Relaxed structures: Ba2CuGa7

In Ba2CuGa7, one Ga atom in 21 (site 2 of 5) was replaced by Al, Cd or In. All runs used one cell of 30 atoms, in which the atoms and the lattice relaxed.

Ba2CuGa7 (Cmm2), relaxed in r2SCAN:
{"group": "Cmm2", "cell": {"a": 6.342, "b": 6.349, "c": 10.836}, "sites": [["Ba", "2a", 0, 0, 0.9979], ["Ba", "2b", 0, 0.5, 0.4968], ["Cu", "2a", 0, 0, 0.3666], ["Ga", "2a", 0, 0, 0.6052], ["Ga", "2b", 0, 0.5, 0.119], ["Ga", "2b", 0, 0.5, 0.8747], ["Ga", "4c", 0.25, 0.25, 0.2543], ["Ga", "4c", 0.25, 0.25, 0.7442]]}

Ba2CuGa7 (Cmm2), relaxed in PBEsol:
{"group": "Cmm2", "cell": {"a": 6.283, "b": 6.288, "c": 10.701}, "sites": [["Ba", "2a", 0, 0, 0.9986], ["Ba", "2b", 0, 0.5, 0.4971], ["Cu", "2a", 0, 0, 0.3668], ["Ga", "2a", 0, 0, 0.6023], ["Ga", "2b", 0, 0.5, 0.1184], ["Ga", "2b", 0, 0.5, 0.8757], ["Ga", "4c", 0.25, 0.25, 0.2554], ["Ga", "4c", 0.25, 0.25, 0.7437]]}

Ba2CuGa7 (Cmm2), relaxed in HSE06:
{"group": "Cmm2", "cell": {"a": 6.347, "b": 6.359, "c": 10.964}, "sites": [["Ba", "2a", 0, 0, 0.9964], ["Ba", "2b", 0, 0.5, 0.4971], ["Cu", "2a", 0, 0, 0.3687], ["Ga", "2a", 0, 0, 0.6056], ["Ga", "2b", 0, 0.5, 0.1174], ["Ga", "2b", 0, 0.5, 0.8763], ["Ga", "4c", 0.25, 0.25, 0.2532], ["Ga", "4c", 0.25, 0.25, 0.7446]]}

Al substituting for Ga (site 2 of 5) in Ba2CuGa7 (Cmm2), 1 in 21, relaxed in r2SCAN:
{"group": "Cmm2", "cell": {"a": 6.355, "b": 19.038, "c": 10.847}, "sites": [["Al", "2b", 0, 0.5, 0.1239], ["Ba", "2a", 0, 0, 0.9964], ["Ba", "2b", 0, 0.5, 0.4948], ["Ba", "4e", 0, 0.1668, 0.498], ["Ba", "4e", 0, 0.3327, 0.9972], ["Cu", "2a", 0, 0, 0.368], ["Cu", "4e", 0, 0.333, 0.3663], ["Ga", "2a", 0, 0, 0.6054], ["Ga", "2b", 0, 0.5, 0.8771], ["Ga", "4c", 0.25, 0.25, 0.2545], ["Ga", "4c", 0.25, 0.25, 0.7437], ["Ga", "4e", 0, 0.1664, 0.8735], ["Ga", "4e", 0, 0.1672, 0.1178], ["Ga", "4e", 0, 0.3336, 0.6051], ["Ga", "8f", 0.2449, 0.0845, 0.2543], ["Ga", "8f", 0.2485, 0.4172, 0.7441]]}

Al substituting for Ga (site 2 of 5) in Ba2CuGa7 (Cmm2), 1 in 21, relaxed in PBEsol:
{"group": "Cmm2", "cell": {"a": 6.293, "b": 18.862, "c": 10.713}, "sites": [["Al", "2b", 0, 0.5, 0.1226], ["Ba", "2a", 0, 0, 0.9974], ["Ba", "2b", 0, 0.5, 0.4954], ["Ba", "4e", 0, 0.1668, 0.4983], ["Ba", "4e", 0, 0.3328, 0.9979], ["Cu", "2a", 0, 0, 0.3681], ["Cu", "4e", 0, 0.3331, 0.3669], ["Ga", "2a", 0, 0, 0.6026], ["Ga", "2b", 0, 0.5, 0.8773], ["Ga", "4c", 0.25, 0.25, 0.2557], ["Ga", "4c", 0.25, 0.25, 0.7432], ["Ga", "4e", 0, 0.1665, 0.8745], ["Ga", "4e", 0, 0.1672, 0.1172], ["Ga", "4e", 0, 0.3335, 0.6021], ["Ga", "8f", 0.2455, 0.0845, 0.2556], ["Ga", "8f", 0.2487, 0.4171, 0.7434]]}

Al substituting for Ga (site 2 of 5) in Ba2CuGa7 (Cmm2), 1 in 21, relaxed in HSE06:
{"group": "Cmm2", "cell": {"a": 6.366, "b": 19.051, "c": 10.97}, "sites": [["Al", "2b", 0, 0.5, 0.1214], ["Ba", "2a", 0, 0, 0.9952], ["Ba", "2b", 0, 0.5, 0.4956], ["Ba", "4e", 0, 0.1667, 0.498], ["Ba", "4e", 0, 0.3329, 0.9959], ["Cu", "2a", 0, 0, 0.37], ["Cu", "4e", 0, 0.333, 0.3685], ["Ga", "2a", 0, 0, 0.6059], ["Ga", "2b", 0, 0.5, 0.8781], ["Ga", "4c", 0.25, 0.25, 0.2532], ["Ga", "4c", 0.25, 0.25, 0.7443], ["Ga", "4e", 0, 0.1665, 0.8752], ["Ga", "4e", 0, 0.167, 0.1164], ["Ga", "4e", 0, 0.3335, 0.6056], ["Ga", "8f", 0.2458, 0.0842, 0.2532], ["Ga", "8f", 0.2488, 0.4171, 0.7445]]}

Cd substituting for Ga (site 2 of 5) in Ba2CuGa7 (Cmm2), 1 in 21, relaxed in r2SCAN:
{"group": "Cmm2", "cell": {"a": 6.36, "b": 19.011, "c": 10.935}, "sites": [["Ba", "2a", 0, 0, 0.9963], ["Ba", "2b", 0, 0.5, 0.4874], ["Ba", "4e", 0, 0.1687, 0.5033], ["Ba", "4e", 0, 0.3331, 0.9954], ["Cd", "2b", 0, 0.5, 0.1328], ["Cu", "2a", 0, 0, 0.3694], ["Cu", "4e", 0, 0.3328, 0.3655], ["Ga", "2a", 0, 0, 0.6035], ["Ga", "2b", 0, 0.5, 0.8755], ["Ga", "4c", 0.25, 0.25, 0.2533], ["Ga", "4c", 0.25, 0.25, 0.7437], ["Ga", "4e", 0, 0.1657, 0.8715], ["Ga", "4e", 0, 0.1689, 0.1124], ["Ga", "4e", 0, 0.335, 0.6051], ["Ga", "8f", 0.2275, 0.0901, 0.2588], ["Ga", "8f", 0.2481, 0.4187, 0.7427]]}

Cd substituting for Ga (site 2 of 5) in Ba2CuGa7 (Cmm2), 1 in 21, relaxed in PBEsol:
{"group": "Cmm2", "cell": {"a": 6.294, "b": 18.845, "c": 10.795}, "sites": [["Ba", "2a", 0, 0, 0.9966], ["Ba", "2b", 0, 0.5, 0.4887], ["Ba", "4e", 0, 0.1683, 0.5029], ["Ba", "4e", 0, 0.3327, 0.996], ["Cd", "2b", 0, 0.5, 0.1301], ["Cu", "2a", 0, 0, 0.3692], ["Cu", "4e", 0, 0.3326, 0.3669], ["Ga", "2a", 0, 0, 0.6009], ["Ga", "2b", 0, 0.5, 0.8771], ["Ga", "4c", 0.25, 0.25, 0.2546], ["Ga", "4c", 0.25, 0.25, 0.7429], ["Ga", "4e", 0, 0.1656, 0.8723], ["Ga", "4e", 0, 0.1684, 0.1127], ["Ga", "4e", 0, 0.3346, 0.602], ["Ga", "8f", 0.2319, 0.0891, 0.2598], ["Ga", "8f", 0.2477, 0.4185, 0.7422]]}

Cd substituting for Ga (site 2 of 5) in Ba2CuGa7 (Cmm2), 1 in 21, relaxed in HSE06:
{"group": "Cmm2", "cell": {"a": 6.376, "b": 19.026, "c": 11.057}, "sites": [["Ba", "2a", 0, 0, 0.9942], ["Ba", "2b", 0, 0.5, 0.4883], ["Ba", "4e", 0, 0.1685, 0.5037], ["Ba", "4e", 0, 0.333, 0.9938], ["Cd", "2b", 0, 0.5, 0.1326], ["Cu", "2a", 0, 0, 0.3725], ["Cu", "4e", 0, 0.3328, 0.3671], ["Ga", "2a", 0, 0, 0.6046], ["Ga", "2b", 0, 0.5, 0.8778], ["Ga", "4c", 0.25, 0.25, 0.2516], ["Ga", "4c", 0.25, 0.25, 0.7435], ["Ga", "4e", 0, 0.1659, 0.8725], ["Ga", "4e", 0, 0.1689, 0.1104], ["Ga", "4e", 0, 0.3351, 0.6052], ["Ga", "8f", 0.2259, 0.0902, 0.258], ["Ga", "8f", 0.2481, 0.4186, 0.7435]]}

In substituting for Ga (site 2 of 5) in Ba2CuGa7 (Cmm2), 1 in 21, relaxed in r2SCAN:
{"group": "Cmm2", "cell": {"a": 6.386, "b": 19.112, "c": 10.887}, "sites": [["Ba", "2a", 0, 0, 0.9953], ["Ba", "2b", 0, 0.5, 0.4902], ["Ba", "4e", 0, 0.1683, 0.5026], ["Ba", "4e", 0, 0.3326, 0.995], ["Cu", "2a", 0, 0, 0.3698], ["Cu", "4e", 0, 0.3321, 0.3664], ["Ga", "2a", 0, 0, 0.6046], ["Ga", "2b", 0, 0.5, 0.8705], ["Ga", "4c", 0.25, 0.25, 0.2528], ["Ga", "4c", 0.25, 0.25, 0.744], ["Ga", "4e", 0, 0.1661, 0.8717], ["Ga", "4e", 0, 0.1691, 0.1136], ["Ga", "4e", 0, 0.3343, 0.6057], ["Ga", "8f", 0.2295, 0.0898, 0.2595], ["Ga", "8f", 0.2493, 0.4177, 0.7425], ["In", "2b", 0, 0.5, 0.1293]]}

In substituting for Ga (site 2 of 5) in Ba2CuGa7 (Cmm2), 1 in 21, relaxed in PBEsol:
{"group": "Cmm2", "cell": {"a": 6.324, "b": 18.939, "c": 10.75}, "sites": [["Ba", "2a", 0, 0, 0.9958], ["Ba", "2b", 0, 0.5, 0.4914], ["Ba", "4e", 0, 0.168, 0.5024], ["Ba", "4e", 0, 0.3324, 0.9957], ["Cu", "2a", 0, 0, 0.3693], ["Cu", "4e", 0, 0.332, 0.3674], ["Ga", "2a", 0, 0, 0.6017], ["Ga", "2b", 0, 0.5, 0.8709], ["Ga", "4c", 0.25, 0.25, 0.2543], ["Ga", "4c", 0.25, 0.25, 0.7434], ["Ga", "4e", 0, 0.166, 0.8726], ["Ga", "4e", 0, 0.1687, 0.1137], ["Ga", "4e", 0, 0.3341, 0.6027], ["Ga", "8f", 0.2329, 0.0891, 0.2609], ["Ga", "8f", 0.2494, 0.4174, 0.7418], ["In", "2b", 0, 0.5, 0.1267]]}

In substituting for Ga (site 2 of 5) in Ba2CuGa7 (Cmm2), 1 in 21, relaxed in HSE06:
{"group": "Cmm2", "cell": {"a": 6.4, "b": 19.136, "c": 11.006}, "sites": [["Ba", "2a", 0, 0, 0.9938], ["Ba", "2b", 0, 0.5, 0.491], ["Ba", "4e", 0, 0.1681, 0.5027], ["Ba", "4e", 0, 0.3327, 0.9934], ["Cu", "2a", 0, 0, 0.3722], ["Cu", "4e", 0, 0.3321, 0.3685], ["Ga", "2a", 0, 0, 0.6053], ["Ga", "2b", 0, 0.5, 0.8727], ["Ga", "4c", 0.25, 0.25, 0.2512], ["Ga", "4c", 0.25, 0.25, 0.7441], ["Ga", "4e", 0, 0.1661, 0.8729], ["Ga", "4e", 0, 0.1691, 0.1119], ["Ga", "4e", 0, 0.3344, 0.606], ["Ga", "8f", 0.2294, 0.0897, 0.2586], ["Ga", "8f", 0.2493, 0.4176, 0.7431], ["In", "2b", 0, 0.5, 0.1284]]}
